Relaxed structures from a DFT study of Cl at the Σ3 (112)[1-10] symmetric tilt grain boundary in bcc Mo

They can include metastable forms and reference structures, such as a clean host or a free molecule. Learned potentials proposed many of the starting structures, and made any amorphous part.

A periodic cell (1 Cl and 119 Mo atoms), relaxed in r2SCAN with the first 18 atoms held:
120
Lattice="8.9117 0 0 4.4559 8.186 0 0 0 25.8702" pbc="T T T"
Mo 2.228 0.467 0
Mo 6.684 0.467 0
Mo 2.228 3.196 0
Mo 6.684 3.196 0
Mo 6.684 5.924 0
Mo 11.14 5.924 0
Mo 4.456 2.271 1.358
Mo 8.912 2.271 1.358
Mo 4.456 5 1.358
Mo 8.912 5 1.358
Mo 4.456 7.728 1.358
Mo 8.912 7.728 1.358
Mo 4.456 2.271 24.513
Mo 8.912 2.271 24.513
Mo 4.456 5 24.513
Mo 8.912 5 24.513
Mo 4.456 7.728 24.513
Mo 8.912 7.728 24.513
Mo 2.227 1.365 2.61
Mo 6.685 1.365 2.611
Mo 6.684 4.093 2.609
Mo 11.139 4.093 2.609
Mo 6.684 6.823 2.607
Mo 11.139 6.822 2.607
Mo 4.455 0.434 3.895
Mo 8.91 0.429 3.9
Mo 4.455 3.162 3.896
Mo 8.911 3.164 3.895
Mo 4.454 5.889 3.894
Mo 8.91 5.889 3.897
Mo 2.225 2.251 5.171
Mo 6.682 2.252 5.171
Mo 6.675 4.984 5.174
Mo 11.143 4.985 5.173
Mo 6.681 7.712 5.177
Mo 11.137 7.711 5.177
Mo 4.453 1.337 6.471
Mo 8.91 1.343 6.454
Mo 4.454 4.059 6.474
Mo 8.909 4.06 6.472
Mo 4.454 6.805 6.478
Mo 8.91 6.796 6.458
Mo 2.221 3.158 7.745
Mo 6.687 3.157 7.745
Mo 6.688 5.877 7.737
Mo 11.132 5.876 7.739
Mo 2.231 0.434 7.757
Mo 6.677 0.433 7.755
Mo 8.907 2.237 9.038
Mo 4.452 4.964 9.025
Mo 8.908 4.98 9.031
Mo 4.451 7.687 9.008
Mo 8.908 7.689 9.03
Mo 4.452 2.228 9.056
Mo 2.235 1.318 10.317
Mo 6.666 1.319 10.317
Mo 2.223 4.031 10.316
Mo 6.678 4.031 10.316
Mo 6.698 6.758 10.271
Mo 11.115 6.758 10.274
Mo 4.449 5.885 11.515
Mo 4.448 0.411 11.579
Mo 4.449 3.17 11.575
Mo 8.904 3.16 11.559
Mo 8.905 5.833 11.582
Cl 8.909 0.169 11.974
Mo 2.267 2.31 12.94
Mo 6.629 2.306 12.938
Mo 6.661 4.995 12.93
Mo 11.143 4.995 12.932
Mo 6.664 7.687 12.912
Mo 11.142 7.69 12.913
Mo 4.447 0.486 14.287
Mo 4.448 3.209 14.298
Mo 8.903 3.25 14.284
Mo 4.447 5.936 14.316
Mo 8.904 5.981 14.286
Mo 8.902 0.574 14.358
Mo 6.67 6.853 15.534
Mo 11.139 6.854 15.536
Mo 2.221 1.396 15.555
Mo 6.677 1.396 15.555
Mo 6.685 4.127 15.552
Mo 11.124 4.126 15.552
Mo 4.451 2.31 16.829
Mo 8.906 2.321 16.843
Mo 4.451 5.038 16.837
Mo 8.907 5.051 16.833
Mo 4.451 7.766 16.833
Mo 8.907 7.773 16.825
Mo 2.224 0.485 18.11
Mo 6.68 0.484 18.111
Mo 2.222 3.215 18.115
Mo 6.681 3.215 18.116
Mo 6.678 5.944 18.114
Mo 11.135 5.943 18.114
Mo 4.452 1.387 19.406
Mo 8.907 1.385 19.405
Mo 4.451 4.116 19.404
Mo 8.907 4.117 19.406
Mo 4.452 6.842 19.407
Mo 8.908 6.846 19.404
Mo 2.223 2.287 20.693
Mo 6.681 2.288 20.693
Mo 6.682 5.016 20.695
Mo 11.135 5.017 20.695
Mo 6.679 7.744 20.695
Mo 11.136 7.744 20.695
Mo 4.453 0.459 21.973
Mo 8.909 0.46 21.974
Mo 4.453 3.188 21.974
Mo 8.909 3.186 21.973
Mo 4.453 5.916 21.973
Mo 8.909 5.915 21.974
Mo 2.227 1.378 23.26
Mo 6.683 1.378 23.26
Mo 6.682 4.106 23.26
Mo 11.139 4.106 23.259
Mo 6.683 6.836 23.259
Mo 11.139 6.836 23.26

A periodic cell (1 Cl and 119 Mo atoms), relaxed in r2SCAN with the first 18 atoms held:
120
Lattice="8.9117 0 0 4.4559 8.186 0 0 0 25.8702" pbc="T T T"
Mo 2.228 0.467 0
Mo 6.684 0.467 0
Mo 2.228 3.196 0
Mo 6.684 3.196 0
Mo 6.684 5.924 0
Mo 11.14 5.924 0
Mo 4.456 2.271 1.358
Mo 8.912 2.271 1.358
Mo 4.456 5 1.358
Mo 8.912 5 1.358
Mo 4.456 7.728 1.358
Mo 8.912 7.728 1.358
Mo 4.456 2.271 24.513
Mo 8.912 2.271 24.513
Mo 4.456 5 24.513
Mo 8.912 5 24.513
Mo 4.456 7.728 24.513
Mo 8.912 7.728 24.513
Mo 2.227 1.372 2.611
Mo 6.683 1.371 2.611
Mo 6.682 4.101 2.611
Mo 11.139 4.099 2.611
Mo 6.682 6.83 2.612
Mo 11.138 6.829 2.61
Mo 4.453 0.448 3.894
Mo 8.908 0.448 3.894
Mo 4.453 3.175 3.897
Mo 8.909 3.176 3.896
Mo 4.452 5.904 3.896
Mo 8.911 5.903 3.896
Mo 2.223 2.266 5.18
Mo 6.68 2.271 5.177
Mo 6.681 4.997 5.176
Mo 11.135 5 5.177
Mo 6.68 7.725 5.174
Mo 11.135 7.728 5.176
Mo 4.452 1.368 6.47
Mo 8.91 1.365 6.466
Mo 4.452 4.094 6.463
Mo 8.906 4.094 6.463
Mo 4.46 6.824 6.46
Mo 8.902 6.828 6.464
Mo 6.683 0.457 7.749
Mo 2.225 0.466 7.774
Mo 2.225 3.191 7.752
Mo 6.678 3.185 7.76
Mo 6.681 5.914 7.761
Mo 11.134 5.916 7.754
Mo 4.453 2.282 9.04
Mo 8.909 2.284 9.03
Mo 4.45 5.014 9.029
Mo 8.907 5.014 9.02
Mo 4.45 7.734 9.034
Mo 8.908 7.741 9.035
Mo 2.242 1.371 10.317
Mo 6.68 1.355 10.322
Mo 2.242 4.1 10.306
Mo 6.67 4.079 10.329
Mo 6.681 6.81 10.329
Mo 11.126 6.814 10.311
Mo 8.848 0.395 11.531
Mo 8.892 3.248 11.54
Mo 4.473 0.462 11.582
Mo 4.448 3.18 11.589
Mo 4.448 5.898 11.582
Mo 8.908 5.919 11.566
Cl 1.478 1.835 12.933
Mo 6.673 2.229 12.939
Mo 6.706 4.981 12.938
Mo 11.118 5.012 12.938
Mo 6.723 7.658 12.939
Mo 11.133 7.674 12.938
Mo 8.85 0.387 14.339
Mo 4.471 0.45 14.291
Mo 4.446 3.169 14.281
Mo 8.893 3.236 14.334
Mo 4.447 5.888 14.287
Mo 8.908 5.909 14.305
Mo 6.669 4.073 15.544
Mo 6.68 6.802 15.545
Mo 6.679 1.349 15.55
Mo 2.241 1.363 15.558
Mo 2.242 4.093 15.567
Mo 11.127 6.808 15.561
Mo 4.453 2.275 16.832
Mo 8.907 2.277 16.843
Mo 4.449 5.006 16.843
Mo 4.449 7.727 16.838
Mo 8.908 7.734 16.837
Mo 8.908 5.008 16.852
Mo 6.681 0.45 18.123
Mo 2.224 0.46 18.098
Mo 2.224 3.185 18.121
Mo 6.678 3.18 18.112
Mo 6.68 5.907 18.111
Mo 11.133 5.91 18.116
Mo 4.452 1.363 19.402
Mo 8.91 1.361 19.405
Mo 4.452 4.089 19.408
Mo 8.906 4.09 19.408
Mo 4.46 6.82 19.411
Mo 8.901 6.823 19.408
Mo 2.223 2.263 20.692
Mo 6.681 2.268 20.696
Mo 6.681 4.995 20.696
Mo 11.136 4.998 20.695
Mo 6.68 7.722 20.698
Mo 11.136 7.726 20.696
Mo 4.453 0.445 21.976
Mo 8.908 0.445 21.977
Mo 4.453 3.172 21.974
Mo 8.909 3.173 21.975
Mo 4.453 5.901 21.975
Mo 8.911 5.9 21.976
Mo 2.227 1.37 23.26
Mo 6.683 1.369 23.26
Mo 6.683 4.098 23.261
Mo 11.139 4.097 23.26
Mo 6.683 6.828 23.259
Mo 11.138 6.827 23.262

A periodic cell (1 Cl and 119 Mo atoms), relaxed in r2SCAN with the first 18 atoms held:
120
Lattice="8.9117 0 0 4.4559 8.186 0 0 0 25.8702" pbc="T T T"
Mo 2.228 0.467 0
Mo 6.684 0.467 0
Mo 2.228 3.196 0
Mo 6.684 3.196 0
Mo 6.684 5.924 0
Mo 11.14 5.924 0
Mo 4.456 2.271 1.358
Mo 8.912 2.271 1.358
Mo 4.456 5 1.358
Mo 8.912 5 1.358
Mo 4.456 7.728 1.358
Mo 8.912 7.728 1.358
Mo 4.456 2.271 24.513
Mo 8.912 2.271 24.513
Mo 4.456 5 24.513
Mo 8.912 5 24.513
Mo 4.456 7.728 24.513
Mo 8.912 7.728 24.513
Mo 2.228 1.38 2.619
Mo 6.684 1.384 2.615
Mo 6.684 4.111 2.613
Mo 11.139 4.113 2.615
Mo 6.684 6.837 2.613
Mo 11.139 6.838 2.616
Mo 4.454 0.471 3.901
Mo 8.911 0.472 3.901
Mo 4.455 3.199 3.897
Mo 8.91 3.199 3.897
Mo 4.46 5.93 3.9
Mo 8.905 5.93 3.9
Mo 2.226 2.302 5.174
Mo 6.681 2.299 5.186
Mo 6.682 5.024 5.194
Mo 11.137 5.019 5.191
Mo 6.682 7.766 5.198
Mo 11.138 7.755 5.179
Mo 4.458 1.414 6.472
Mo 8.907 1.413 6.472
Mo 4.449 4.139 6.463
Mo 8.916 4.138 6.463
Mo 4.447 6.856 6.457
Mo 8.918 6.855 6.457
Mo 2.226 0.487 7.728
Mo 6.683 0.494 7.754
Mo 2.227 3.228 7.776
Mo 6.683 3.23 7.779
Mo 6.683 5.964 7.762
Mo 11.138 5.965 7.769
Mo 4.479 2.351 9.034
Mo 8.885 2.35 9.035
Mo 4.453 5.066 9.041
Mo 8.909 5.066 9.042
Mo 4.434 7.788 8.999
Mo 8.929 7.789 8.999
Mo 6.679 1.424 10.339
Mo 6.679 4.178 10.329
Mo 11.136 4.163 10.338
Mo 6.679 6.898 10.322
Mo 11.135 6.863 10.348
Cl 2.219 1.237 10.774
Mo 4.446 0.575 11.551
Mo 8.907 0.574 11.552
Mo 4.494 3.345 11.575
Mo 8.859 3.345 11.578
Mo 4.458 6.041 11.586
Mo 8.896 6.043 11.585
Mo 6.674 2.222 12.954
Mo 2.219 2.273 12.953
Mo 6.676 4.942 12.973
Mo 11.13 4.97 12.961
Mo 11.132 7.708 12.959
Mo 6.675 7.605 13.063
Mo 4.447 0.376 14.278
Mo 8.904 0.378 14.279
Mo 4.438 3.101 14.29
Mo 8.913 3.102 14.291
Mo 4.428 5.822 14.298
Mo 8.923 5.823 14.298
Mo 6.676 6.758 15.542
Mo 2.222 1.298 15.559
Mo 6.676 1.295 15.553
Mo 2.221 4.019 15.564
Mo 6.677 4.023 15.553
Mo 11.133 6.757 15.558
Mo 4.449 2.218 16.833
Mo 8.907 2.219 16.834
Mo 4.453 4.949 16.839
Mo 8.903 4.95 16.839
Mo 4.452 7.68 16.833
Mo 8.904 7.679 16.833
Mo 2.223 0.406 18.119
Mo 6.679 0.412 18.121
Mo 2.223 3.139 18.12
Mo 6.679 3.139 18.121
Mo 6.678 5.864 18.127
Mo 11.135 5.867 18.119
Mo 4.452 1.326 19.405
Mo 8.907 1.325 19.405
Mo 4.45 4.053 19.405
Mo 8.909 4.054 19.405
Mo 4.452 6.784 19.406
Mo 8.908 6.784 19.406
Mo 2.224 2.242 20.698
Mo 6.68 2.243 20.696
Mo 6.68 4.973 20.695
Mo 11.136 4.972 20.697
Mo 6.68 7.701 20.7
Mo 11.136 7.7 20.697
Mo 4.453 0.428 21.976
Mo 8.909 0.428 21.976
Mo 4.454 3.156 21.975
Mo 8.908 3.156 21.975
Mo 4.453 5.884 21.974
Mo 8.908 5.883 21.975
Mo 2.227 1.362 23.261
Mo 6.683 1.36 23.261
Mo 2.227 4.09 23.262
Mo 6.683 4.088 23.262
Mo 6.683 6.818 23.259
Mo 11.138 6.818 23.261

A periodic cell (1 Cl and 120 Mo atoms), relaxed in r2SCAN with the first 18 atoms held:
121
Lattice="8.9117 0 0 4.4559 8.186 0 0 0 25.8702" pbc="T T T"
Mo 2.228 0.467 0
Mo 6.684 0.467 0
Mo 2.228 3.196 0
Mo 6.684 3.196 0
Mo 6.684 5.924 0
Mo 11.14 5.924 0
Mo 4.456 2.271 1.358
Mo 8.912 2.271 1.358
Mo 4.456 5 1.358
Mo 8.912 5 1.358
Mo 4.456 7.728 1.358
Mo 8.912 7.728 1.358
Mo 4.456 2.271 24.513
Mo 8.912 2.271 24.513
Mo 4.456 5 24.513
Mo 8.912 5 24.513
Mo 4.456 7.728 24.513
Mo 8.912 7.728 24.513
Mo 2.227 1.37 2.6
Mo 6.682 1.37 2.598
Mo 6.683 4.098 2.599
Mo 11.139 4.098 2.6
Mo 6.683 6.827 2.599
Mo 11.138 6.827 2.599
Mo 4.452 0.444 3.879
Mo 8.908 0.446 3.88
Mo 4.454 3.171 3.881
Mo 8.908 3.173 3.877
Mo 4.453 5.9 3.881
Mo 8.909 5.898 3.882
Mo 2.223 2.264 5.155
Mo 6.678 2.264 5.153
Mo 6.681 4.993 5.153
Mo 11.133 4.992 5.154
Mo 6.68 7.723 5.153
Mo 11.135 7.721 5.15
Mo 4.448 1.359 6.438
Mo 8.909 1.361 6.43
Mo 4.45 4.085 6.434
Mo 8.907 4.083 6.441
Mo 4.455 6.813 6.423
Mo 8.905 6.819 6.439
Mo 6.676 0.446 7.716
Mo 2.223 0.452 7.73
Mo 2.221 3.18 7.729
Mo 6.68 3.181 7.716
Mo 6.683 5.907 7.717
Mo 11.13 5.902 7.717
Mo 4.446 7.702 8.944
Mo 4.455 2.272 8.992
Mo 8.911 2.262 9.004
Mo 4.447 5.004 8.988
Mo 8.901 5.009 8.984
Mo 8.898 7.73 9.002
Mo 2.237 1.361 10.281
Mo 6.659 1.361 10.261
Mo 2.239 4.091 10.287
Mo 6.7 4.105 10.271
Mo 6.677 6.819 10.297
Mo 11.091 6.777 10.276
Mo 8.741 0.276 11.382
Mo 4.452 0.46 11.545
Mo 4.574 3.241 11.525
Mo 8.903 3.309 11.483
Mo 4.45 5.9 11.555
Mo 8.898 5.944 11.559
Cl 9.567 1.643 12.936
Mo 6.655 2.244 12.938
Mo 2.707 2.411 12.935
Mo 6.708 5.005 12.938
Mo 11.168 5.045 12.938
Mo 6.686 7.693 12.938
Mo 11.039 7.71 12.938
Mo 4.452 0.456 14.327
Mo 4.573 3.236 14.347
Mo 4.45 5.895 14.316
Mo 8.899 5.939 14.313
Mo 8.903 3.303 14.393
Mo 8.743 0.27 14.487
Mo 2.236 1.359 15.592
Mo 6.66 1.359 15.611
Mo 2.239 4.089 15.587
Mo 6.699 4.104 15.602
Mo 6.677 6.816 15.576
Mo 11.091 6.774 15.599
Mo 4.455 2.269 16.881
Mo 8.909 2.258 16.869
Mo 4.446 5 16.885
Mo 8.9 5.006 16.889
Mo 4.445 7.7 16.928
Mo 8.897 7.727 16.871
Mo 2.222 0.45 18.141
Mo 2.22 3.176 18.144
Mo 6.675 0.442 18.157
Mo 6.68 3.178 18.156
Mo 6.682 5.905 18.156
Mo 11.129 5.899 18.155
Mo 4.448 1.356 19.434
Mo 8.908 1.358 19.442
Mo 4.451 4.084 19.437
Mo 8.906 4.082 19.431
Mo 4.456 6.812 19.448
Mo 8.904 6.816 19.433
Mo 2.224 2.264 20.717
Mo 6.679 2.263 20.719
Mo 6.681 4.992 20.72
Mo 11.133 4.992 20.718
Mo 6.681 7.722 20.72
Mo 11.135 7.72 20.722
Mo 4.453 0.442 21.992
Mo 8.908 0.444 21.991
Mo 4.454 3.17 21.99
Mo 8.909 3.171 21.994
Mo 4.453 5.899 21.99
Mo 8.909 5.897 21.99
Mo 2.227 1.369 23.272
Mo 6.682 1.369 23.273
Mo 6.683 4.097 23.273
Mo 11.139 4.097 23.271
Mo 6.683 6.826 23.272
Mo 11.139 6.826 23.273

A periodic cell (1 Cl and 120 Mo atoms), relaxed in r2SCAN with the first 18 atoms held:
121
Lattice="8.9117 0 0 4.4559 8.186 0 0 0 25.8702" pbc="T T T"
Mo 2.228 0.467 0
Mo 6.684 0.467 0
Mo 2.228 3.196 0
Mo 6.684 3.196 0
Mo 6.684 5.924 0
Mo 11.14 5.924 0
Mo 4.456 2.271 1.358
Mo 8.912 2.271 1.358
Mo 4.456 5 1.358
Mo 8.912 5 1.358
Mo 4.456 7.728 1.358
Mo 8.912 7.728 1.358
Mo 4.456 2.271 24.513
Mo 8.912 2.271 24.513
Mo 4.456 5 24.513
Mo 8.912 5 24.513
Mo 4.456 7.728 24.513
Mo 8.912 7.728 24.513
Mo 2.228 1.373 2.596
Mo 6.681 1.372 2.596
Mo 6.684 4.102 2.598
Mo 11.138 4.102 2.598
Mo 6.684 6.829 2.598
Mo 11.136 6.828 2.599
Mo 4.453 0.449 3.885
Mo 8.908 0.438 3.872
Mo 4.453 3.179 3.876
Mo 8.909 3.18 3.874
Mo 4.453 5.908 3.88
Mo 8.909 5.913 3.873
Mo 2.226 2.277 5.149
Mo 6.677 2.277 5.148
Mo 6.676 5.009 5.153
Mo 11.14 5.009 5.154
Mo 6.685 7.729 5.155
Mo 11.131 7.729 5.154
Mo 4.453 1.374 6.438
Mo 8.908 1.352 6.384
Mo 4.452 4.104 6.442
Mo 8.908 4.134 6.402
Mo 8.908 6.828 6.45
Mo 4.453 6.82 6.458
Mo 2.222 0.457 7.724
Mo 6.682 0.456 7.726
Mo 2.245 3.209 7.704
Mo 6.66 3.21 7.704
Mo 6.69 5.927 7.737
Mo 11.126 5.926 7.736
Mo 8.905 2.356 8.726
Mo 4.452 2.293 8.99
Mo 4.45 4.99 9.018
Mo 4.449 7.697 9.009
Mo 8.907 7.772 9
Mo 8.906 5.058 9.063
Mo 2.228 1.311 10.277
Mo 6.673 1.312 10.282
Mo 6.684 4.105 10.299
Mo 11.124 4.105 10.297
Mo 6.644 6.824 10.312
Mo 11.165 6.822 10.312
Cl 8.915 2.013 10.925
Mo 4.447 0.595 11.551
Mo 4.447 3.157 11.555
Mo 4.447 5.783 11.584
Mo 8.901 6.269 11.594
Mo 8.902 0.06 11.956
Mo 8.897 3.904 12.073
Mo 2.263 2.225 13.01
Mo 6.629 2.227 13.008
Mo 6.644 4.937 13.025
Mo 11.157 4.936 13.022
Mo 6.745 7.663 13.014
Mo 11.058 7.662 13.011
Mo 4.447 0.393 14.319
Mo 4.446 3.133 14.295
Mo 4.446 5.913 14.295
Mo 8.902 0.432 14.446
Mo 8.903 3.11 14.434
Mo 8.903 5.868 14.363
Mo 2.253 1.323 15.607
Mo 6.642 1.323 15.606
Mo 2.236 4.063 15.612
Mo 6.661 4.063 15.612
Mo 6.674 6.78 15.608
Mo 11.133 6.781 15.607
Mo 4.45 2.246 16.871
Mo 8.905 2.249 16.901
Mo 4.449 4.974 16.864
Mo 8.905 4.975 16.886
Mo 4.449 7.704 16.899
Mo 8.905 7.696 16.891
Mo 2.226 0.43 18.162
Mo 6.676 0.429 18.161
Mo 2.227 3.159 18.161
Mo 6.674 3.159 18.16
Mo 6.678 5.888 18.161
Mo 11.135 5.888 18.162
Mo 4.452 1.343 19.437
Mo 8.908 1.345 19.444
Mo 4.452 4.07 19.437
Mo 8.908 4.074 19.445
Mo 4.452 6.796 19.439
Mo 8.907 6.798 19.437
Mo 2.225 2.254 20.722
Mo 6.68 2.254 20.723
Mo 6.679 4.983 20.723
Mo 11.137 4.982 20.723
Mo 6.68 7.713 20.724
Mo 11.136 7.712 20.725
Mo 4.454 0.434 21.992
Mo 8.909 0.434 21.995
Mo 4.454 3.163 21.991
Mo 8.909 3.163 21.994
Mo 4.454 5.893 21.99
Mo 8.909 5.892 21.995
Mo 2.227 1.365 23.274
Mo 6.684 1.365 23.274
Mo 2.228 4.094 23.274
Mo 6.684 4.093 23.274
Mo 6.684 6.823 23.274
Mo 11.139 6.822 23.274

A slab (1 Cl and 120 Mo atoms), relaxed in r2SCAN with the first 18 atoms held:
121
Lattice="8.9117 0 0 4.4559 8.186 0 0 0 37.14" pbc="T T F"
Mo 4.454 2.361 16.59
Mo 8.91 2.361 16.59
Mo 4.454 5.09 16.59
Mo 8.91 5.09 16.59
Mo 4.454 7.818 16.59
Mo 8.91 7.818 16.59
Mo 2.226 0.507 17.919
Mo 6.682 0.507 17.919
Mo 2.226 3.236 17.919
Mo 6.682 3.236 17.919
Mo 6.682 5.965 17.919
Mo 11.138 5.965 17.919
Mo 4.454 2.205 19.281
Mo 8.91 2.205 19.281
Mo 4.454 4.934 19.281
Mo 8.91 4.934 19.281
Mo 4.454 7.663 19.281
Mo 8.91 7.663 19.281
Mo 4.452 0.486 6.511
Mo 8.908 0.486 6.511
Mo 4.452 3.215 6.511
Mo 8.908 3.215 6.511
Mo 4.452 5.944 6.511
Mo 8.908 5.944 6.511
Mo 2.225 1.411 7.586
Mo 6.68 1.411 7.586
Mo 6.681 4.139 7.586
Mo 11.136 4.139 7.586
Mo 6.681 6.868 7.586
Mo 11.136 6.868 7.586
Mo 4.454 2.396 8.879
Mo 8.91 2.396 8.879
Mo 4.454 5.125 8.879
Mo 8.91 5.125 8.879
Mo 4.454 7.853 8.879
Mo 8.91 7.853 8.879
Mo 2.227 0.55 10.158
Mo 6.682 0.55 10.158
Mo 2.227 3.279 10.158
Mo 6.682 3.279 10.158
Mo 6.683 6.007 10.158
Mo 11.138 6.007 10.158
Mo 4.455 1.453 11.486
Mo 8.91 1.453 11.486
Mo 4.454 4.182 11.486
Mo 8.91 4.182 11.486
Mo 4.455 6.91 11.486
Mo 8.91 6.91 11.486
Mo 2.226 2.343 12.752
Mo 6.682 2.344 12.752
Mo 6.682 5.072 12.752
Mo 11.138 5.072 12.752
Mo 6.682 7.801 12.752
Mo 11.138 7.801 12.752
Mo 4.454 0.538 14.034
Mo 8.91 0.538 14.034
Mo 4.454 3.266 14.035
Mo 8.91 3.266 14.035
Mo 4.454 5.995 14.034
Mo 8.91 5.995 14.034
Mo 2.226 1.452 15.311
Mo 6.682 1.452 15.311
Mo 6.682 4.181 15.311
Mo 11.138 4.181 15.311
Mo 6.682 6.909 15.311
Mo 11.138 6.909 15.31
Mo 2.226 1.328 20.534
Mo 6.683 1.328 20.534
Mo 2.227 4.058 20.532
Mo 6.682 4.058 20.535
Mo 6.682 6.787 20.532
Mo 11.138 6.785 20.534
Mo 4.455 0.402 21.831
Mo 8.91 0.402 21.831
Mo 4.454 3.129 21.831
Mo 8.912 3.13 21.831
Mo 4.455 5.86 21.832
Mo 8.911 5.86 21.832
Mo 2.227 2.234 23.103
Mo 6.683 2.232 23.102
Mo 6.683 4.958 23.096
Mo 11.139 4.96 23.102
Mo 6.683 7.689 23.106
Mo 11.139 7.691 23.102
Mo 4.456 1.31 24.398
Mo 8.912 1.31 24.398
Mo 4.457 4.04 24.398
Mo 8.911 4.04 24.399
Mo 4.457 6.768 24.396
Mo 8.909 6.767 24.396
Mo 2.228 0.425 25.66
Mo 6.684 0.417 25.66
Mo 2.228 3.142 25.661
Mo 6.684 3.146 25.663
Mo 6.684 5.881 25.673
Mo 11.14 5.874 25.659
Mo 4.45 2.243 26.994
Mo 8.917 2.243 26.994
Mo 4.449 4.966 26.987
Mo 8.917 4.967 26.987
Mo 4.459 7.698 26.991
Mo 8.908 7.698 26.991
Mo 6.684 6.784 28.22
Mo 2.228 1.342 28.282
Mo 6.683 1.366 28.259
Mo 2.227 4.086 28.264
Mo 6.684 4.093 28.259
Mo 11.139 6.824 28.258
Mo 4.43 0.366 29.541
Mo 8.935 0.367 29.541
Mo 4.446 3.099 29.564
Mo 8.92 3.098 29.564
Mo 4.469 5.843 29.554
Mo 8.896 5.844 29.554
Mo 6.683 2.149 30.619
Mo 6.683 4.949 30.634
Mo 11.139 4.923 30.631
Mo 11.14 7.648 30.618
Mo 2.228 2.237 30.697
Mo 6.682 7.618 30.731
Cl 2.229 0.844 32.742

A slab (1 Cl and 120 Mo atoms), relaxed in r2SCAN with the first 18 atoms held:
121
Lattice="8.9117 0 0 4.4559 8.186 0 0 0 37.14" pbc="T T F"
Mo 4.454 2.361 16.59
Mo 8.91 2.361 16.59
Mo 4.454 5.09 16.59
Mo 8.91 5.09 16.59
Mo 4.454 7.818 16.59
Mo 8.91 7.818 16.59
Mo 2.226 0.507 17.919
Mo 6.682 0.507 17.919
Mo 2.226 3.236 17.919
Mo 6.682 3.236 17.919
Mo 6.682 5.965 17.919
Mo 11.138 5.965 17.919
Mo 4.454 2.205 19.281
Mo 8.91 2.205 19.281
Mo 4.454 4.934 19.281
Mo 8.91 4.934 19.281
Mo 4.454 7.663 19.281
Mo 8.91 7.663 19.281
Cl 2.227 3.752 4.999
Mo 4.446 0.494 6.525
Mo 8.918 0.494 6.524
Mo 4.404 3.171 6.464
Mo 8.959 3.171 6.465
Mo 4.478 5.987 6.519
Mo 8.885 5.986 6.518
Mo 6.681 4.106 7.543
Mo 2.226 1.38 7.646
Mo 6.681 1.451 7.577
Mo 11.137 4.162 7.588
Mo 6.682 6.852 7.576
Mo 11.137 6.901 7.593
Mo 4.453 2.401 8.877
Mo 8.913 2.4 8.877
Mo 4.46 5.123 8.868
Mo 8.906 5.123 8.868
Mo 4.445 7.85 8.896
Mo 8.921 7.849 8.896
Mo 6.683 3.278 10.144
Mo 2.227 0.542 10.156
Mo 6.684 0.549 10.159
Mo 2.227 3.279 10.168
Mo 6.683 5.997 10.154
Mo 11.139 5.995 10.154
Mo 4.456 1.453 11.485
Mo 8.909 1.453 11.485
Mo 4.455 4.179 11.481
Mo 8.911 4.179 11.482
Mo 4.456 6.907 11.488
Mo 8.91 6.907 11.488
Mo 11.138 7.8 12.749
Mo 2.227 2.34 12.753
Mo 6.682 2.345 12.752
Mo 6.682 5.068 12.753
Mo 11.138 5.071 12.754
Mo 6.682 7.797 12.753
Mo 4.456 0.536 14.035
Mo 8.91 0.536 14.035
Mo 4.454 3.264 14.035
Mo 8.91 3.264 14.035
Mo 4.454 5.993 14.035
Mo 8.911 5.993 14.035
Mo 2.226 1.452 15.312
Mo 6.682 1.451 15.312
Mo 6.682 4.18 15.311
Mo 11.138 4.179 15.311
Mo 6.682 6.909 15.311
Mo 11.138 6.909 15.312
Mo 2.227 1.327 20.534
Mo 6.683 1.327 20.534
Mo 2.227 4.056 20.534
Mo 6.683 4.055 20.534
Mo 6.683 6.784 20.534
Mo 11.139 6.784 20.534
Mo 4.455 0.4 21.833
Mo 8.911 0.4 21.833
Mo 4.455 3.129 21.832
Mo 8.911 3.129 21.832
Mo 4.456 5.857 21.832
Mo 8.911 5.857 21.832
Mo 2.228 2.23 23.104
Mo 6.684 2.23 23.104
Mo 6.684 4.958 23.104
Mo 11.14 4.958 23.104
Mo 6.684 7.687 23.104
Mo 11.14 7.687 23.104
Mo 4.457 1.307 24.398
Mo 8.913 1.307 24.398
Mo 4.457 4.036 24.398
Mo 8.913 4.036 24.398
Mo 4.457 6.764 24.398
Mo 8.913 6.764 24.398
Mo 2.229 0.413 25.661
Mo 6.685 0.413 25.661
Mo 2.229 3.141 25.661
Mo 6.685 3.141 25.661
Mo 6.685 5.87 25.661
Mo 11.141 5.87 25.661
Mo 4.457 2.24 26.989
Mo 8.913 2.24 26.989
Mo 4.457 4.969 26.989
Mo 8.913 4.969 26.989
Mo 4.457 7.697 26.989
Mo 8.913 7.697 26.989
Mo 2.229 1.357 28.266
Mo 6.685 1.357 28.266
Mo 2.229 4.086 28.266
Mo 6.685 4.086 28.266
Mo 6.685 6.815 28.266
Mo 11.141 6.815 28.266
Mo 4.457 0.374 29.558
Mo 8.913 0.374 29.558
Mo 4.457 3.102 29.558
Mo 8.912 3.102 29.558
Mo 4.457 5.831 29.558
Mo 8.912 5.831 29.558
Mo 2.229 2.179 30.636
Mo 6.685 2.179 30.636
Mo 6.686 4.908 30.636
Mo 11.141 4.908 30.636
Mo 6.685 7.636 30.636
Mo 11.141 7.636 30.636
